Relaxed surfaces of BaK5Nb6O18 (P-3m1)

Miller indices refer to the conventional cell with roughly a = 5.7 Å, c = 13.9 Å. A slab's termination, or an adsorbate's site, needn't be the most stable one. Unless it was free, the lattice is the bulk crystal's, which may come from another functional.

A (10-10) slab (3 Ba, 15 K, 18 Nb and 54 O atoms), relaxed in r2SCAN:
90
Lattice="5.6789 0 0 0 13.9142 0 0 0 30.5541" pbc="T T F"
O 0.063 0.526 7.361
O 0.063 7.493 7.382
K 0.062 4.913 8.152
K 0.063 11.812 8.152
O 2.902 4.837 8.779
Nb 0.063 1.338 8.925
O 2.902 11.778 8.863
Nb 0.062 8.254 8.967
O 1.571 2.35 9.349
O 4.234 2.35 9.348
O 1.539 9.336 9.363
O 4.264 9.335 9.362
Nb 2.902 3.766 10.195
O 0.063 6.882 10.241
Nb 2.902 10.587 10.223
O 0.062 13.869 10.214
Ba 2.902 0.043 10.408
K 2.902 7.032 10.38
O 1.471 4.619 11.16
O 4.333 4.619 11.159
O 1.481 11.599 11.177
O 4.324 11.599 11.177
O 2.903 2.239 11.983
K 0.063 2.395 12.041
O 2.902 9.238 11.994
Nb 0.063 5.804 12.056
K 0.063 9.296 12.059
Nb 0.063 12.675 12.071
O 1.461 6.938 12.765
O 4.343 6.938 12.764
O 1.46 13.901 12.768
O 4.344 13.901 12.768
Nb 2.902 1.261 13.622
O 0.063 4.645 13.624
K 2.902 4.669 13.628
Nb 2.902 8.149 13.61
O 0.063 11.607 13.646
K 2.902 11.559 13.644
O 1.472 2.317 14.462
O 4.333 2.317 14.462
O 1.471 9.268 14.454
O 4.334 9.268 14.453
Ba 0.063 0 15.277
O 2.902 0 15.277
Nb 0.063 3.56 15.265
K 0.063 6.957 15.277
O 2.902 6.957 15.277
Nb 0.063 10.354 15.289
O 1.471 4.646 16.101
O 4.334 4.646 16.101
O 1.472 11.597 16.092
O 4.333 11.597 16.092
O 0.063 2.308 16.909
K 2.902 2.356 16.91
Nb 2.902 5.765 16.944
K 2.902 9.245 16.927
O 0.063 9.27 16.93
Nb 2.902 12.653 16.932
O 1.46 0.013 17.786
O 4.344 0.013 17.786
O 1.461 6.976 17.789
O 4.343 6.976 17.79
Nb 0.063 1.24 18.483
K 0.063 4.618 18.495
Nb 0.063 8.11 18.498
K 0.063 11.519 18.513
O 2.902 4.677 18.56
O 2.903 11.676 18.571
O 1.481 2.315 19.377
O 4.324 2.315 19.377
O 1.471 9.296 19.395
O 4.333 9.295 19.395
Ba 2.902 13.872 20.146
K 2.902 6.883 20.174
O 0.062 0.046 20.341
Nb 2.902 3.328 20.331
O 0.063 7.032 20.313
Nb 2.902 10.148 20.359
O 1.539 4.578 21.191
O 4.264 4.579 21.192
O 1.571 11.564 21.205
O 4.234 11.564 21.206
Nb 0.062 5.66 21.587
Nb 0.063 12.576 21.629
O 2.902 2.136 21.691
O 2.902 9.077 21.775
K 0.063 2.102 22.402
K 0.062 9.001 22.402
O 0.063 6.421 23.172
O 0.063 13.389 23.193

A (10-10) slab (3 Ba, 15 K, 18 Nb and 54 O atoms), relaxed in r2SCAN with the first 40 atoms held:
90
Lattice="5.6789 0 0 0 13.9142 0 0 0 31.373" pbc="T T F"
Nb 2.839 1.217 12.814
O 0 4.641 12.818
K 2.839 4.646 12.814
Nb 2.839 8.087 12.814
O 0 11.61 12.821
K 2.839 11.569 12.814
O 1.413 2.304 13.637
O 4.265 2.304 13.637
O 1.416 9.273 13.635
O 4.263 9.273 13.635
Ba 0 0 14.453
O 2.839 0 14.453
Nb 0 3.564 14.453
K 0 6.957 14.453
O 2.839 6.957 14.453
Nb 0 10.35 14.453
O 1.416 4.641 15.27
O 4.263 4.641 15.27
O 1.413 11.61 15.269
O 4.265 11.61 15.269
O 0 2.304 16.085
K 2.839 2.345 16.092
Nb 2.839 5.828 16.092
O 0 9.273 16.088
K 2.839 9.268 16.092
Nb 2.839 12.697 16.092
O 1.42 0 16.912
O 4.259 0 16.912
O 1.42 6.957 16.912
O 4.259 6.957 16.912
Nb 0 1.217 17.732
K 0 4.646 17.732
O 2.839 4.641 17.736
Nb 0 8.087 17.732
K 0 11.569 17.732
O 2.839 11.61 17.739
O 1.426 2.304 18.555
O 4.253 2.304 18.555
O 1.424 9.273 18.554
O 4.255 9.273 18.554
K 5.121 8.429 7.459
O 3.731 10.415 8.21
O 2.834 2.721 8.291
O 1.292 9.34 8.821
Ba 2.851 0.107 9.345
O 5.438 7.089 9.648
Nb 2.576 10.302 9.564
O 5.601 0.188 9.682
Nb 2.829 3.714 9.772
O 4.361 4.63 10.241
O 1.339 4.74 10.188
O 1.453 11.832 10.163
O 4.174 11.816 10.453
Nb 5.656 6.041 11.025
Nb 5.619 12.802 10.989
O 2.811 2.353 11.083
K 5.588 9.37 11.113
K 5.677 2.387 11.194
O 2.92 9.248 11.217
O 1.492 0.094 12.006
O 4.265 0.141 12.048
O 1.402 6.995 12.028
O 4.232 6.927 12.108
K 2.865 6.956 19.155
O 5.641 0.051 19.33
Nb 2.863 3.485 19.33
Nb 2.815 10.476 19.359
Ba 2.856 13.883 19.418
O 0.027 6.997 19.464
O 1.399 11.535 20.138
O 1.417 4.649 20.217
O 4.331 4.62 20.218
O 4.141 11.516 20.251
Nb 0.031 5.771 20.859
K 0.16 2.232 20.965
O 2.794 2.369 20.979
K 5.563 9.365 21.076
O 2.658 9.084 21.185
Nb 0.102 12.725 21.294
O 1.5 13.821 21.75
O 4.274 6.72 22.027
O 4.282 13.857 22.002
Nb 2.65 7.535 22.226
O 1.149 6.394 22.429
O 0.091 11.5 22.598
Nb 3.26 1.492 22.659
K 2.877 11.583 22.903
O 4.537 2.638 23.195
O 2.089 1.553 23.999
K 0.748 3.622 24.511

A (01-13) slab (4 Ba, 20 K, 24 Nb and 72 O atoms), relaxed in r2SCAN with the first 46 atoms held:
120
Lattice="5.6789 0 0 -2.8394 20.2803 0 0 0 29.297" pbc="T T F"
Nb 0 14.257 12.18
O 0 2.768 12.405
K 2.839 2.802 12.38
O -1.416 12.924 12.403
O 1.416 12.924 12.403
Nb 2.839 11.511 12.702
Ba 0 0 12.961
O 2.839 0 12.961
O -1.42 10.14 12.961
O 1.42 10.14 12.961
Nb 0 8.769 13.221
O 1.424 7.357 13.52
O 4.255 7.357 13.52
K 0 17.479 13.543
O 2.839 17.512 13.518
Nb 2.839 6.023 13.743
O 1.426 4.565 14.1
O 4.253 4.565 14.1
O 0 14.708 14.085
K 2.839 14.707 14.092
Nb 0 3.22 14.325
O 1.42 1.789 14.649
O 4.259 1.789 14.649
K 0 11.929 14.649
O 2.839 11.929 14.649
Nb 2.839 0.357 14.972
O 0 9.151 15.212
K 2.839 9.151 15.205
O -1.426 19.293 15.197
O 1.426 19.293 15.197
Nb 2.839 17.835 15.554
O 2.839 6.346 15.779
K 0 6.379 15.754
O -1.424 16.501 15.777
O 1.424 16.501 15.777
Nb 0 15.089 16.076
O 0 3.578 16.336
Ba 2.839 3.578 16.336
O -1.42 13.718 16.336
O 1.42 13.718 16.336
Nb 2.839 12.347 16.595
K 0 0.776 16.917
O 2.839 0.81 16.892
O -1.416 10.935 16.894
O 1.416 10.935 16.894
Nb 0 9.601 17.117
O 0 14.66 7.381
K 0.004 4.646 7.742
O 2.838 4.656 7.916
O -1.536 12.049 8.171
O 1.537 12.051 8.172
K 2.844 1.881 8.31
Nb 0 13.124 8.282
O -0.001 2.025 8.483
O 4.269 9.35 8.834
O 1.407 9.351 8.834
Nb 2.839 10.597 8.836
K 2.842 19.478 8.897
O -0.001 19.387 9.071
O 1.367 6.624 9.4
O 4.312 6.623 9.4
Nb 0 7.908 9.414
Ba 0.002 16.653 9.403
O 2.839 16.743 9.619
Nb 2.841 5.05 9.663
O 0 13.772 10.041
O 1.416 3.822 10.126
O 4.263 3.822 10.125
K 2.839 13.937 10.127
Nb 0.003 2.353 10.279
O 2.839 11.082 10.61
O 1.41 0.986 10.677
O 4.268 0.985 10.676
K 0 11.077 10.795
Nb 0.002 19.861 10.869
O 0 8.379 11.2
K 2.84 8.249 11.263
O -1.416 18.472 11.267
O 1.416 18.472 11.267
Nb 2.841 17.055 11.468
O -1.386 15.66 11.728
O 1.385 15.66 11.727
K 0.001 5.487 11.827
O 2.84 5.65 11.851
K 0 18.39 17.481
O 1.382 8.199 17.568
O 4.296 8.199 17.567
O 2.84 18.253 17.562
Nb 2.84 6.8 17.806
O 1.416 5.376 18.033
O 4.263 5.375 18.033
K 2.84 15.525 18.023
O 0.001 15.55 18.118
Nb 0 3.996 18.416
K 0.001 12.808 18.506
O 1.425 2.561 18.628
O 4.254 2.561 18.628
O 2.841 12.788 18.688
Nb 2.84 1.251 19.108
K 2.839 9.922 19.166
O -0.002 10.095 19.251
O -1.473 20.021 19.343
O 1.474 20.021 19.342
Nb 2.84 18.692 19.356
O 2.84 7.118 19.663
Ba 0 7.205 19.883
Nb 0.001 15.989 19.913
O -1.42 17.281 19.898
O 1.424 17.28 19.897
O 0 4.456 20.221
K 2.839 4.432 20.403
O -1.404 14.542 20.425
O 1.409 14.542 20.427
Nb 2.841 13.28 20.461
O 2.84 1.697 20.84
K 0 1.76 20.988
Nb 0.001 10.749 21.008
O -1.531 11.834 21.12
O 1.535 11.831 21.113
O 0.003 9.217 21.912

A (11-20) slab (4 Ba, 20 K, 24 Nb and 72 O atoms), relaxed in r2SCAN:
120
Lattice="9.8361 0 0 0 13.9142 0 0 0 27.1704" pbc="T T F"
K 2.848 9.542 7.257
K 6.502 4.728 7.497
O 5.915 2.31 7.947
O 9.021 4.667 7.948
O 0.009 9.886 7.898
O 4.302 11.597 7.865
O 2.57 0.012 8.097
O 2.379 7.01 8.062
O 7.026 8.443 8.13
K 9.55 7.249 8.393
O 4.907 6.496 8.998
Nb 3.614 12.759 9.035
O 8.488 2.146 9.118
K 3.39 2.319 9.139
K 6.628 11.29 9.078
O 1.728 4.469 9.156
Ba 0.287 0.014 9.295
O 5.224 0.006 9.322
Nb 9.697 3.733 9.31
O 1.905 11.565 9.342
Nb 6.58 1.433 9.35
Nb 2.992 5.959 9.372
Nb 0.439 10.46 9.528
Nb 6.212 7.786 9.55
O 9.017 11.544 10.423
O 0.925 2.258 10.606
O 7.512 6.931 10.568
O 0.778 9.027 10.644
O 7.602 13.86 10.553
O 4.09 4.527 10.701
O 5.669 9.193 10.661
O 5.904 2.338 10.796
O 9.063 4.6 10.775
O 4.246 11.678 10.799
O 2.552 0.023 10.874
O 2.504 6.862 10.874
Nb 1.697 1.289 12.055
Nb 4.938 3.651 12.132
Nb 4.798 10.477 12.148
O 6.669 11.592 12.076
Nb 8.174 12.814 12.075
O 0.083 13.848 12.084
Ba 4.93 0.048 12.189
O 3.328 2.299 12.191
K 8.249 2.377 12.221
K 1.639 4.627 12.195
O 6.547 4.716 12.183
Nb 8.214 5.828 12.209
O 0.019 6.96 12.232
O 3.265 9.344 12.178
K 8.184 9.301 12.153
K 4.833 6.962 12.264
Nb 1.582 8.118 12.301
K 1.737 11.688 12.263
O 7.44 0.001 13.422
O 7.372 7.02 13.501
O 9.117 11.605 13.54
O 0.831 2.313 13.556
O 5.749 2.313 13.614
O 4.084 4.692 13.57
O 9.002 4.692 13.6
O 0.824 9.289 13.607
O 5.742 9.289 13.564
O 4.199 11.605 13.631
O 2.521 0.001 13.749
O 2.454 7.02 13.669
K 3.331 2.377 14.95
O 4.937 6.96 14.938
K 9.751 6.962 14.907
Nb 6.5 8.118 14.869
K 6.655 11.688 14.908
Ba 0.011 0.048 14.981
O 8.246 2.299 14.979
Nb 0.02 3.651 15.038
K 6.558 4.627 14.975
O 1.628 4.716 14.988
Nb 3.296 5.828 14.962
K 3.266 9.301 15.018
O 8.183 9.344 14.993
Nb 9.717 10.477 15.022
Nb 6.616 1.289 15.115
O 1.751 11.592 15.094
Nb 3.256 12.814 15.096
O 5.001 13.848 15.087
O 7.47 0.023 16.297
O 7.422 6.862 16.297
O 0.986 2.338 16.375
O 4.145 4.6 16.395
O 9.164 11.678 16.372
O 9.008 4.527 16.469
O 5.696 9.027 16.526
O 0.751 9.193 16.51
O 5.843 2.258 16.565
O 2.594 6.931 16.603
O 2.684 13.86 16.617
O 4.099 11.544 16.748
Nb 1.294 7.786 17.62
Nb 5.357 10.46 17.642
O 0.306 0.006 17.849
Nb 1.662 1.433 17.82
Nb 7.91 5.959 17.798
O 6.824 11.565 17.828
Ba 5.205 0.014 17.875
Nb 4.779 3.733 17.861
K 8.308 2.319 18.032
O 6.646 4.469 18.014
O 3.57 2.146 18.053
K 1.71 11.29 18.092
Nb 8.532 12.759 18.135
O 9.826 6.496 18.172
K 4.632 7.249 18.778
O 2.108 8.443 19.041
O 7.488 0.012 19.073
O 7.297 7.01 19.109
O 0.997 2.31 19.223
O 4.103 4.667 19.222
O 4.927 9.886 19.272
O 9.22 11.597 19.306
K 1.584 4.728 19.673
K 7.766 9.542 19.913

A (01-12) slab (3 Ba, 15 K, 18 Nb and 54 O atoms), relaxed in r2SCAN with the first 30 atoms held:
90
Lattice="5.6789 0 0 0 17.0398 0 0 0 25.9041" pbc="T T F"
O 2.839 0.015 11.928
O 0 2.839 11.931
Ba 2.839 2.839 11.931
K 0 5.7 11.916
O 2.839 5.662 11.934
O 0 8.524 11.933
K 2.839 8.525 11.926
K 0 11.359 11.931
O 2.839 11.359 11.931
O 0 14.194 11.929
K 2.839 14.192 11.935
K 0 17.018 11.946
O 1.426 1.429 13.927
O 4.253 1.429 13.927
O 1.42 4.258 13.939
O 4.259 4.258 13.939
Nb 2.839 5.726 13.906
Nb 0 8.588 13.89
O 1.416 9.939 13.935
O 4.263 9.939 13.935
Nb 2.839 11.383 13.922
O 1.42 12.778 13.939
O 4.259 12.778 13.939
O 1.424 15.617 13.942
O 4.255 15.617 13.942
Nb 0 2.791 13.972
O 1.413 7.088 13.951
O 4.265 7.088 13.951
Nb 0 14.174 13.956
Nb 2.839 16.969 13.988
K 2.839 8.515 7.738
K 2.839 2.832 7.828
K 0 5.66 7.76
K 0 11.344 7.773
O 2.839 0.009 7.945
O 0 2.766 7.907
O 2.839 5.681 7.889
O 0 8.518 7.895
O 2.839 11.349 7.921
K 2.839 14.131 7.853
Ba 0 16.996 7.928
O 0 14.285 7.959
Nb 2.839 5.715 9.705
Nb 0 8.495 9.713
Nb 2.839 11.274 9.744
Nb 0 2.862 9.754
Nb 0 14.075 9.814
Nb 2.839 16.961 9.838
O 1.409 1.432 9.899
O 4.27 1.432 9.899
O 1.433 4.258 9.891
O 4.246 4.258 9.891
O 1.42 7.103 9.872
O 4.259 7.103 9.872
O 1.414 9.937 9.882
O 4.265 9.937 9.882
O 1.424 12.782 9.886
O 4.255 12.782 9.886
O 1.4 15.659 9.892
O 4.279 15.659 9.892
K 2.839 2.814 16.021
Ba 0 5.679 16.002
K 2.839 8.55 15.996
K 0 11.371 15.986
K 2.839 14.192 16
K 0 17.024 16
O 0 2.835 16.073
O 2.839 5.687 16.076
O 0 8.523 16.081
O 2.839 11.36 16.081
O 0 14.191 16.075
O 2.839 17.024 16.073
Nb 0 2.774 17.942
Nb 2.839 5.681 17.944
Nb 0 8.585 17.923
Nb 2.839 11.396 17.913
Nb 0 14.199 17.917
Nb 2.839 17 17.928
O 1.416 1.419 18.121
O 4.263 1.419 18.121
O 1.415 4.277 18.095
O 4.264 4.277 18.095
O 1.409 7.088 18.108
O 4.27 7.088 18.108
O 1.425 12.764 18.134
O 4.254 12.764 18.134
O 1.419 15.609 18.119
O 4.26 15.609 18.119
O 1.415 9.929 18.153
O 4.264 9.929 18.153
